Relaxed structures from a DFT study of randomly placed interstitial C atoms in TiSi2 (Fddd); 11.9 per 100 lattice sites

They can include metastable forms, forms that only their symmetry keeps from distorting, and reference structures, such as a clean host or a free molecule. Many lattices were held, and may come from another functional. Learned potentials proposed many of the starting structures, and made any amorphous part.

A periodic cell (25 C, 140 Si and 70 Ti atoms), relaxed in PBEsol with the lattice free:
235
Lattice="-4.6211 -12.3099 4.7622 4.6205 3.8659 13.6017 -11.5081 8.0684 4.4074" pbc="T T T"
Si -1.192 -3.383 2.294
Si -1.165 -0.744 2.273
Si -3.409 0.734 2.463
Si -6.969 1.228 4.249
Si -4.579 2.727 4.23
Si -2.333 -1.29 4.329
Si -4.61 -5.39 4.431
Si -4.718 -2.785 4.379
Ti -2.399 -3.97 4.549
Ti -0.041 -0.073 4.54
Ti -6.923 3.929 4.478
Si -2.296 -6.806 4.565
Ti -6.939 -4.11 4.624
Ti -4.651 0 4.638
Si -2.3 1.252 4.641
Ti -4.548 -8.189 4.747
Si -6.933 -1.323 4.673
Si -9.228 5.209 4.651
Si -4.547 -11.002 4.805
C -10.337 1.913 5.732
C -5.788 1.885 5.733
C -3.524 -2.03 5.783
C -5.623 -6.293 5.947
Ti -1.284 -2.026 6.641
Si -3.467 4.713 6.648
Ti -12.66 1.921 6.745
Ti -8.094 1.929 6.692
Si -10.26 -4.701 6.754
Si -1.131 -4.678 6.762
Ti -3.48 2.003 6.827
Si -1.039 3.137 6.844
Si -8.071 4.649 6.83
Ti -10.363 5.978 6.78
Ti -5.734 5.979 6.819
Si -8.09 7.285 6.828
Si -8.037 -9.007 6.867
Si -3.364 -8.773 6.899
Ti -3.378 -6.163 6.914
Si -3.481 -3.602 6.891
Ti -5.738 -2.116 6.864
Si -8.063 -0.807 6.897
Si -1.165 0.636 6.85
Si -10.422 3.423 6.918
Si -5.791 3.426 6.88
Ti -5.716 -10.34 7.027
Ti -8.049 -6.226 6.955
Si -8.055 -3.43 6.955
Ti -10.448 -2.151 6.975
Si -3.559 -0.592 7.041
Si -10.354 0.415 6.95
Si -5.783 0.476 7.028
Ti 1.203 1.887 7.006
Si -5.697 -7.808 7.1
Si -5.857 -4.732 7.089
C -12.626 -2.082 7.835
C -10.379 -6.225 7.895
C -3.435 -10.309 8.063
C -2.263 3.95 8.08
C -2.153 -4.679 8.375
Si -0.058 -1.394 8.834
Si -2.326 -2.778 8.886
Si -9.271 1.186 8.918
Si -11.559 2.646 8.921
Si -6.89 2.619 8.886
Si -11.54 5.28 8.94
Si -4.798 -6.653 8.962
Ti -4.546 3.896 9.028
Si -6.896 5.166 9.04
Si -9.22 6.677 8.973
Si -9.197 -1.473 9.106
Si -4.626 -1.465 9.12
Ti -2.287 -0.106 9.076
Si -4.646 1.233 9.073
Ti -9.211 3.844 9.096
Ti -6.926 -8.291 9.202
Ti -13.812 -4.374 9.16
Ti -9.245 -4.279 9.155
Ti -4.477 -4.191 9.174
Ti -0.017 -4.153 9.179
Si -6.896 -2.884 9.169
Ti -11.586 -0.067 9.152
Ti -6.964 -0.058 9.172
Si -0.008 1.131 9.201
Ti 0.111 3.945 9.178
Ti -2.433 -8.491 9.348
Si -9.26 -7.043 9.337
Si -6.957 -5.499 9.256
Si -11.528 -2.965 9.327
Si -13.8 -1.508 9.324
Si -2.358 2.406 9.252
Si -11.565 -5.616 9.411
Si 2.236 2.494 9.424
Si -4.703 -9.836 9.472
Si -2.448 -5.993 9.549
C -4.72 -8.009 10.197
C -1.109 -2.395 10.383
C -8.114 1.875 10.358
C -12.667 1.538 10.548
Si -10.206 -0.665 11.128
Si -3.597 0.348 11.125
Si -10.401 7.284 11.12
Ti 1.195 -2.277 11.241
Si -3.411 3.367 11.184
Si -10.476 4.655 11.189
Ti -8.07 5.937 11.164
Si -5.722 7.216 11.248
Si -8.022 8.491 11.159
Si -15.034 -3.76 11.266
Ti -3.37 -2.251 11.306
Si -5.74 -0.933 11.311
Ti -5.814 1.848 11.313
Si -5.782 4.594 11.272
Si -1.11 4.559 11.328
Ti -3.448 5.9 11.308
Si -10.402 -3.713 11.37
Si -5.765 -3.524 11.403
Ti -8.101 -2.197 11.371
Si 1.178 0.496 11.366
Ti -1.207 1.847 11.379
Ti -10.421 1.87 11.372
Ti -5.735 -6.393 11.475
Ti -1.073 -6.346 11.517
Si -8.055 -5.038 11.539
Si -3.467 -4.945 11.513
Si -1.186 -0.771 11.475
Si 1.171 3.13 11.514
Si -8.225 3.389 11.516
Si -1.041 -3.844 11.585
Ti -12.662 -2.288 11.558
Si -8.021 0.375 11.571
Si -3.426 -7.726 11.684
Si -12.494 0.216 11.797
C -10.244 -2.02 12.401
C -3.546 1.831 12.351
Si -9.378 5.538 13.18
Si -0.003 5.348 13.336
Si -0.044 -2.635 13.381
Si -6.907 6.646 13.387
Ti -9.227 8.027 13.387
Si -2.36 -6.637 13.535
Si -6.794 -1.52 13.506
Si 0.05 2.354 13.473
Ti -2.272 3.807 13.547
Si -4.622 5.18 13.514
Si -2.291 6.604 13.499
Ti -4.617 7.953 13.519
Si -4.565 -2.96 13.607
Si -2.336 -1.469 13.558
Ti 0 -0.188 13.64
Ti -4.606 -0.088 13.62
Si 2.348 0.983 13.634
Si -6.939 1.159 13.563
Si -9.163 2.438 13.639
Ti -6.985 3.93 13.568
Ti -6.9 -4.242 13.726
Si -9.246 -3.179 13.677
Ti -9.171 -0.407 13.719
Si -11.411 1.07 13.748
Si -4.695 2.689 13.687
Ti 2.311 3.816 13.669
Si -6.818 9.264 13.71
Si 0.054 -5.778 13.812
Si -9.181 -5.673 13.807
Si -4.582 -5.517 13.787
Ti -11.504 -4.343 13.783
Ti -2.211 -4.201 13.767
Si -2.271 1.12 13.82
Si -13.797 -3.072 13.937
Si -11.52 -1.648 13.888
Si -6.749 -6.844 14.023
C -9.217 4.239 14.433
C -0.011 -3.981 14.625
C -0.003 3.903 14.618
C -2.155 -7.969 14.702
C -8.055 -2.358 14.977
C -5.582 1.534 15.025
Si -7.955 7.498 15.419
Si -3.547 4.474 15.729
Ti -5.862 5.819 15.712
Ti -1.118 5.755 15.702
Si -3.426 7.122 15.685
Ti -1.14 -2.312 15.832
Si -3.442 -1.049 15.772
Si -12.641 -0.824 15.846
Ti 1.104 1.855 15.797
Si -5.693 8.472 15.782
Si -3.483 -3.6 15.917
Ti -5.826 -2.456 15.879
Si 1.142 -0.936 15.896
Si -1.185 0.44 15.892
Si -8.105 4.316 15.948
Ti -7.933 9.906 15.946
Ti -3.325 -6.46 15.989
Si -5.719 -5.096 16.009
Si -5.769 -0.021 15.961
Si -10.332 0.373 15.975
Ti -7.958 1.629 15.952
Ti -3.505 1.706 15.997
Si -10.294 2.925 16.035
Si 1.17 -3.616 16.117
Ti -10.377 -2.346 16.077
Si -1.23 3.059 16.079
Si -5.852 3.168 16.084
Si -1.07 -5.127 16.156
Si -7.989 -3.846 16.222
Si -8.171 -0.896 16.205
Si -1.066 -7.756 16.287
C -8.106 6.152 16.597
C -5.638 10.165 16.736
C -12.695 -2.272 17.081
C -4.46 -0.128 17.354
Si -4.552 6.555 17.81
Si -2.266 -3.02 18.049
Si -7.005 4.948 18.039
Ti -6.932 7.61 18.081
Ti -4.531 -4.357 18.218
Ti -11.601 -0.378 18.211
Ti -6.803 -0.321 18.213
Si -9.186 1.004 18.218
Si -6.872 2.329 18.199
Ti -9.274 3.683 18.223
Ti -4.619 3.887 18.178
Si -9.248 6.463 18.166
Si -6.886 10.52 18.227
Si -2.25 -5.677 18.348
Si -6.896 -3.041 18.255
Si -9.171 -1.7 18.277
Si -4.61 -1.786 18.365
Si -4.462 1.348 18.515
Si -7.964 3.226 20.218
Si -5.829 -3.907 20.314
Si -10.278 -0.796 20.256
Si -8.066 0.205 20.314
Ti -8.038 -2.4 20.58
Ti -10.247 1.679 20.585

A periodic cell (25 C, 140 Si and 70 Ti atoms), relaxed in PBEsol with the lattice free:
235
Lattice="-11.6072 -4.1517 0.0074 2.3136 -12.4514 9.1076 -2.2899 8.1854 13.4889" pbc="T T T"
C -5.748 -2.045 1.325
C -1.244 -1.946 1.294
Ti -10.55 -5.93 2.13
Si -10.423 -3.228 2.184
Ti -8.031 -1.997 2.205
Ti -3.495 -1.977 2.235
Si -8.142 -4.745 2.337
Si -3.414 -4.713 2.423
Si -1.131 -3.454 2.45
Si -5.8 -0.48 2.422
Si -1.335 -0.393 2.396
Si -5.693 -3.48 2.58
Si -0.065 -2.267 4.245
Ti -11.623 -3.911 4.335
Si -9.318 -5.372 4.418
Si -9.291 -2.71 4.414
Si -6.916 -1.356 4.429
Si -2.356 1.472 4.411
Si -2.341 -1.267 4.465
Ti -4.639 0.031 4.52
Ti -9.369 -8.262 4.607
Si -4.548 -5.392 4.628
Ti -6.993 -4.068 4.562
Si -4.552 -2.67 4.571
Ti -4.64 -8.048 4.672
Si -2.187 -6.915 4.655
Si -6.982 -6.827 4.67
Ti -2.147 -4.036 4.66
Si 0.061 -5.571 4.789
C 0.056 -3.67 5.362
Si -10.441 -4.498 6.387
Si -1.152 3.795 6.403
Si -8.144 -0.836 6.512
Si -3.294 -0.44 6.544
Si -1.179 0.701 6.532
Ti -5.773 -10.501 6.703
Si -3.472 -9.115 6.699
Ti -8.364 -6.226 6.719
Si -5.879 -4.926 6.66
Si -3.532 -3.531 6.724
Si -8.227 -3.374 6.69
Ti -5.893 -2.137 6.666
Ti -1.105 -2.121 6.71
Ti -10.559 -1.98 6.715
Si -10.504 0.687 6.691
Ti -3.431 2.06 6.739
Si -8.087 -11.793 6.754
Si 1.192 -9.129 6.81
Si -1.138 -7.697 6.789
Si -5.918 -7.637 6.831
Ti -3.494 -6.283 6.803
Si -5.758 0.619 6.784
Ti -10.408 -10.554 6.901
Si -8.194 -9.115 6.862
Si -10.495 -7.773 6.922
Si -1.144 -5.072 6.983
C -10.626 -5.882 7.54
C -1.221 2.365 7.523
C -3.061 -1.865 7.688
C -9.301 -0.194 8.032
Si -4.632 -9.746 8.841
Si -7.009 -5.7 8.76
Ti -9.408 -4.401 8.847
Si -7.053 -3.02 8.836
Si -4.613 -2.058 8.801
Si -2.316 -13.718 8.927
Si -6.957 -11.136 8.885
Si -0.012 -9.741 8.942
Ti -2.369 -8.427 8.933
Si -4.679 -7.178 8.916
Ti -4.679 -4.495 8.899
Ti -6.956 -0.243 8.875
Ti -9.247 -12.476 8.996
Si -9.324 -7.215 8.979
Si -0.044 -7.031 8.99
Si -2.344 -5.669 9.041
Si -4.713 1.166 8.997
Si -2.349 2.02 8.978
Si -9.297 -15.272 9.105
Si -6.958 -13.743 9.127
Ti -4.635 -12.478 9.125
Ti -0.035 -12.483 9.114
Si -2.323 -11.162 9.098
Si -9.271 -9.804 9.087
Ti -6.984 -8.401 9.071
Ti -0.005 -4.336 9.136
Si -11.69 -3.206 9.089
Si -9.491 -1.772 9.133
Ti -11.755 -0.385 9.058
Ti -4.546 3.851 9.121
Si -2.281 -3.072 9.19
Si -0.037 -1.59 9.193
Ti -2.422 -0.426 9.229
Si -6.918 2.562 9.161
Si -9.243 1.281 9.258
C -4.591 -0.581 9.87
C -2.246 3.498 10.017
C -8.121 -6.465 10.314
C -5.771 -10.381 10.389
Si -5.931 -3.828 10.841
Si 1.032 -7.805 11.009
Si -1.209 -9.066 11.073
Si -3.506 -7.651 11.086
Ti -5.824 -6.365 11.096
Ti -8.078 -2.333 11.08
Si -8.13 0.191 11.066
Si -10.315 -9.01 11.174
Ti -1.169 -6.333 11.235
Si -3.496 -5.072 11.215
Ti -3.454 6.135 11.24
Si -8.118 -13.121 11.276
Si -1.246 -11.586 11.347
Ti -8.035 -10.394 11.327
Ti 1.111 -10.315 11.253
Ti -10.388 -6.397 11.344
Si -10.497 -3.642 11.253
Ti -3.562 -2.099 11.31
Si -10.443 -0.925 11.266
Si -5.775 -0.599 11.316
Ti -1.18 1.945 11.294
Si -8.012 3.327 11.315
Si -5.749 4.754 11.27
Ti -3.541 -10.328 11.35
Si -8.289 -4.868 11.359
Si -1.095 -3.569 11.386
Si -12.773 0.538 11.434
Si -8.053 -7.903 11.542
Si -1.157 -0.902 11.455
Ti -10.308 1.876 11.467
Ti -5.823 1.99 11.542
Si -3.504 3.336 11.517
Si -5.738 -11.883 11.567
Si -5.778 -8.87 11.553
Si -3.46 0.733 11.615
C -5.787 -2.396 12.036
C -10.525 -10.573 12.28
C -8.071 1.586 12.275
C -2.409 -8.357 12.639
Si -6.95 -6.618 13.275
Ti -6.895 -4.175 13.285
Si -11.43 -1.774 13.341
Si -7.138 -1.81 13.319
Si -4.68 5.47 13.348
Si -2.297 6.953 13.298
Ti -0.138 -8.204 13.435
Si -4.635 -5.572 13.433
Ti -2.434 -4.231 13.434
Si -9.288 -2.978 13.378
Si -9.279 5.409 13.368
Si -9.355 -13.665 13.454
Si -0.062 -2.856 13.53
Ti -9.167 -0.085 13.501
Ti -7.042 -12.4 13.573
Si -6.854 -9.74 13.643
Si -0.217 -5.657 13.564
Si -9.281 -5.613 13.567
Si -4.562 -2.755 13.625
Si -2.361 -1.282 13.617
Si -11.594 1.303 13.56
Ti -11.543 4.047 13.562
Ti -2.382 4.26 13.589
Si -4.67 -11.127 13.697
Si -9.244 -11.032 13.664
Ti -11.57 -4.301 13.671
Si -2.261 1.372 13.708
Si -4.639 2.871 13.744
Ti -6.925 4.267 13.663
Si -2.49 -9.842 13.85
Ti -9.012 -8.278 13.806
Ti -4.66 -8.324 13.759
Si -2.359 -6.819 13.817
Ti -4.741 0.034 13.759
Si -9.2 2.863 13.772
Si -6.93 1.481 13.853
C -7.006 -0.399 14.389
C -6.763 -7.918 14.514
C -11.066 -0.405 14.505
C -10.887 -8.546 14.589
Si -5.655 -4.519 15.404
Si -8.232 -3.891 15.359
Si -1.076 -4.419 15.487
Si -12.577 -0.178 15.624
Ti -5.871 -1.918 15.668
Ti -7.936 -6.386 15.806
Si -3.448 -3.39 15.848
Si -1.249 -7.656 15.926
Si -10.402 -4.943 15.921
Ti -10.32 -2.039 15.855
Ti -1.127 -2.013 15.883
Si -3.465 -0.77 15.873
Si -1.112 0.729 15.872
Ti -3.311 2.147 15.913
Ti -5.867 -10.654 16.046
Ti -10.5 -10.321 15.964
Si -8.066 -9.213 15.999
Si -3.54 -9.182 15.997
Si -10.254 -7.475 16.038
Ti -3.578 -6.248 15.962
Si -8.088 -0.555 16
Si -10.334 0.81 15.959
Ti -8.1 2.16 15.989
Si -5.676 0.901 16.065
Si -5.764 -7.778 16.154
C -8.114 -2.475 16.441
C -5.837 -5.828 16.626
C -1.09 -5.813 16.647
C -12.636 -1.599 16.739
C -9.4 -8.835 17.364
Si -6.943 -2.313 17.869
Ti -4.729 -4.329 18
Ti -9.052 -4.08 18.019
Si -4.581 -1.389 18.028
Si -11.482 -5.636 18.141
Ti 0.04 -4.389 18.118
Si -11.551 -2.963 18.145
Si -2.278 -3.004 18.081
Ti -2.226 -0.211 18.091
Ti -6.975 -8.625 18.249
Si -0.106 -7.214 18.169
Si -6.915 -5.737 18.207
Si -2.312 -5.612 18.18
Si -9.3 -1.248 18.236
Si -4.568 -7.281 18.289
Si -9.099 -7.059 18.263
Si -9.498 -10.259 18.552
C -6.904 -3.852 18.813
Ti -3.494 -2.256 20.244
Si -3.483 -5.002 20.281
Si -1.152 -3.546 20.329
Si -10.36 -9.066 20.423
Si -8.105 -7.79 20.397
Ti -10.384 -6.388 20.385
Ti -5.759 -6.443 20.364
Si -8.071 -5.121 20.433
Si -5.775 -3.594 20.394

A periodic cell (25 C, 140 Si and 70 Ti atoms), relaxed in PBEsol with the lattice free:
235
Lattice="-11.5821 -0.0336 -4.5534 -2.3183 -12.0805 9.0076 -2.3357 8.2301 13.7705" pbc="T T T"
Si -10.362 0.57 -2.259
Si -8.083 -0.815 -2.201
Si -11.641 -2.887 -0.263
Si -9.304 -1.425 -0.173
Si -6.958 -2.792 -0.065
Ti -11.647 -0.185 -0.096
Si -9.333 1.1 -0.081
Ti -6.978 -0.206 -0.008
Ti -2.313 -0.03 -0.016
Si -4.628 -1.355 0.114
Si -11.611 -5.346 0.259
Ti -9.399 -3.985 0.333
C -10.484 -2.022 1.303
C -12.639 2.329 1.492
C -8.126 2.452 1.637
Si -5.863 -3.436 2.036
Si -1.151 -0.927 2.048
Si -8.134 0.575 2.138
Ti -3.523 -2.22 2.248
Ti -8.138 -2.141 2.246
Si -5.828 -0.849 2.242
Si -3.494 0.575 2.179
Si -12.73 -7.402 2.255
Ti -12.702 -1.996 2.263
Ti -10.347 2.111 2.338
Ti -10.418 -6.084 2.393
Si -12.737 -4.757 2.394
Si -8.069 -4.829 2.384
Si -12.623 0.613 2.434
Ti -5.812 1.97 2.425
Si -10.436 -0.536 2.524
Si -10.386 -3.482 2.619
C -4.553 -4.03 3.599
C -6.841 0.276 3.645
C -2.318 0.314 3.758
Si -11.505 -9.698 4.304
Si -2.212 -1.5 4.321
Si -11.733 -6.652 4.412
Si -4.742 -2.394 4.517
Si -13.857 -10.914 4.648
Ti -9.298 -8.13 4.552
Si -6.959 -6.861 4.569
Si -9.23 -5.365 4.604
Ti -6.853 -4.039 4.554
Ti -2.369 -4.044 4.573
Si -9.216 -2.7 4.606
Si -11.555 -1.284 4.571
Ti -9.117 0.079 4.557
Ti -4.553 0.121 4.594
Si -11.563 1.455 4.577
Si -4.597 2.905 4.632
Ti -11.591 -4.054 4.658
Si -7.008 -1.384 4.71
Si -2.399 1.805 4.72
Si -9.225 2.763 4.667
Ti -11.571 4.197 4.674
Si -2.251 -6.527 4.753
Si -4.703 -5.534 4.804
Si -6.774 1.663 4.896
C -11.54 -8.233 5.505
C -3.357 -1.963 5.866
Si -3.409 -8.569 6.589
Si -10.495 0.614 6.59
Si -8.099 -8.818 6.716
Si -10.343 3.572 6.692
Si -12.883 -8.889 6.801
Si -5.816 -7.381 6.848
Si -10.461 -7.218 6.843
Ti -8.142 -6.119 6.838
Si -10.418 -4.686 6.804
Si -12.767 -3.319 6.794
Si -8.076 -3.318 6.817
Ti -10.388 -1.96 6.77
Si -12.762 -0.68 6.765
Si -8.067 -0.65 6.825
Si -8.148 -11.39 6.945
Ti -5.791 -10.115 6.866
Ti -10.5 -9.927 6.855
Ti -12.786 -6.106 6.893
Ti -3.469 -6.06 6.926
Si -5.797 -4.722 6.856
Ti -5.699 -1.955 6.854
Si -5.734 0.791 6.888
Ti -12.735 2.102 6.86
Ti -8.107 2.107 6.913
Ti -3.36 2.189 6.944
Si -5.718 3.415 6.879
Si -12.703 4.843 6.923
Si -8.048 4.859 6.854
Si -3.48 -0.421 7.031
Si -3.331 -3.467 7.074
Si -1.266 3.791 7.211
C -3.483 -10.061 7.764
C -10.458 2.071 7.919
C -9.363 -8.15 8.192
C -13.825 -7.697 8.205
Si -11.703 -2.44 8.81
Si -11.48 -5.413 8.905
Si -13.945 -1.167 8.919
Si -13.806 -9.536 8.974
Ti -2.344 -8.216 8.99
Si -4.695 -6.839 9.039
Si -6.962 -2.683 8.997
Si -9.29 -1.236 9.009
Ti -6.945 0.06 9.015
Ti -11.615 0.175 8.962
Si -6.804 2.83 9.05
Ti -13.974 4.004 9.02
Ti -4.538 4.269 8.987
Si -9.173 6.501 8.956
Si -6.988 -10.839 9.085
Ti -7.051 -8.099 9.13
Si -6.966 -5.322 9.053
Ti -9.335 -3.984 9.052
Ti -4.63 -4.016 9.076
Ti -13.911 -3.87 9.058
Si -2.287 -2.648 9.134
Si -4.596 -1.287 9.072
Ti -2.251 0.11 9.108
Si -9.154 1.24 9.108
Si -4.584 1.437 9.073
Ti -9.261 3.944 9.054
Si -11.631 5.311 9.068
Si -6.909 5.409 9.112
Si -13.879 6.836 9.123
Si -9.306 -9.767 9.179
Ti -11.582 -8.088 9.211
Si -2.34 -5.302 9.164
Si -13.935 1.367 9.222
Si -2.257 2.819 9.18
Si -4.711 -9.401 9.271
Si -11.72 2.801 9.341
Si -9.204 -6.591 9.377
Si -13.747 -6.346 9.429
Si -2.252 5.56 9.377
C -11.627 -3.891 10.093
C -9.144 2.323 10.6
Si -5.896 -3.455 11.082
Si -5.76 -0.472 11.101
Si -3.505 0.646 11.139
Si -3.384 3.674 11.137
Si -5.758 4.684 11.13
Si -3.485 -7.344 11.157
Ti -12.781 -1.941 11.25
Ti -8.095 -1.874 11.215
Si -10.464 -0.605 11.194
Si -12.849 0.548 11.197
Si -10.418 4.925 11.207
Ti -5.77 -6.028 11.313
Si -8.129 -4.652 11.288
Ti -3.544 -1.949 11.327
Ti -5.67 2.131 11.325
Si -7.882 3.527 11.263
Si -12.869 3.574 11.349
Ti -3.511 -10.283 11.378
Si -5.821 -8.81 11.413
Si -8.085 -7.31 11.43
Ti -10.497 -5.775 11.406
Si -3.475 -4.706 11.35
Si -8.04 0.865 11.372
Ti -12.74 6.091 11.368
Ti -8.065 6.172 11.375
Si -12.762 -7.148 11.486
Si -10.387 -3.148 11.456
Ti -3.559 6.205 11.525
Si -12.802 -4.562 11.617
Si -10.542 -8.245 11.765
Ti -10.724 2.205 11.82
C -5.79 -1.995 12.286
C -3.506 2.173 12.31
C -5.823 6.078 12.419
C -12.924 1.949 12.461
C -10.189 3.971 12.821
Si -9.34 -2.197 13.373
Si -11.663 -1.073 13.393
Ti -4.469 -7.884 13.524
Si -9.156 -5.258 13.484
Si -4.635 -5.134 13.54
Ti -6.996 -3.746 13.493
Si -13.95 -2.549 13.483
Ti -4.703 0.131 13.535
Si -7.014 1.497 13.506
Si -6.886 -6.562 13.577
Ti -9.373 0.239 13.591
Ti -6.891 4.201 13.612
Ti -9.181 -7.865 13.738
Si -11.558 -6.535 13.705
Si -7.015 -1.105 13.728
Ti -13.982 0.17 13.684
Si -13.939 -5.098 13.769
Ti -11.562 -3.757 13.753
Si -4.615 -2.559 13.773
Si -4.693 2.834 13.765
Si -9.201 2.776 13.876
Si -4.587 5.408 13.858
Si -11.698 1.356 14.054
C -9.273 -3.621 14.536
C -12.71 -1.935 14.97
Si -5.795 -7.327 15.608
Si -5.722 -4.369 15.627
Si -3.522 -0.593 15.68
Si -8.121 -0.33 15.747
Si -5.844 0.88 15.772
Ti -8 -5.979 15.938
Ti -12.752 -5.929 15.882
Si -8.013 -3.474 15.946
Si -3.506 -3.129 15.923
Ti -10.392 -1.975 15.869
Si -5.797 3.394 15.893
Ti -3.54 -5.774 15.973
Si -10.37 -4.683 15.994
Si -15.08 -4.617 15.961
Ti -15.066 -1.884 15.955
Ti -5.891 -1.813 15.964
Ti -3.503 2.05 16.005
Si -3.505 4.706 15.976
Si -12.643 -3.429 16.14
Si -12.809 -0.417 16.139
Si -10.4 0.793 16.119
Ti -8.081 2.162 16.081
C -5.778 -5.849 16.887
C -8.221 -1.854 16.9
C -4.639 0.273 17.25
Si -11.579 -2.472 18.125
Ti -13.856 -3.977 18.249
Ti -9.34 -3.912 18.215
Ti -4.692 -3.859 18.153
Ti -6.97 0.124 18.221
Si -7.019 -5.138 18.317
Si -6.982 -2.563 18.397
Si -4.714 -1.307 18.371
Si -9.308 -1.206 18.422
C -11.535 -4.133 19.141
Si -8.149 -4.398 20.374
Si -5.786 -3.359 20.387
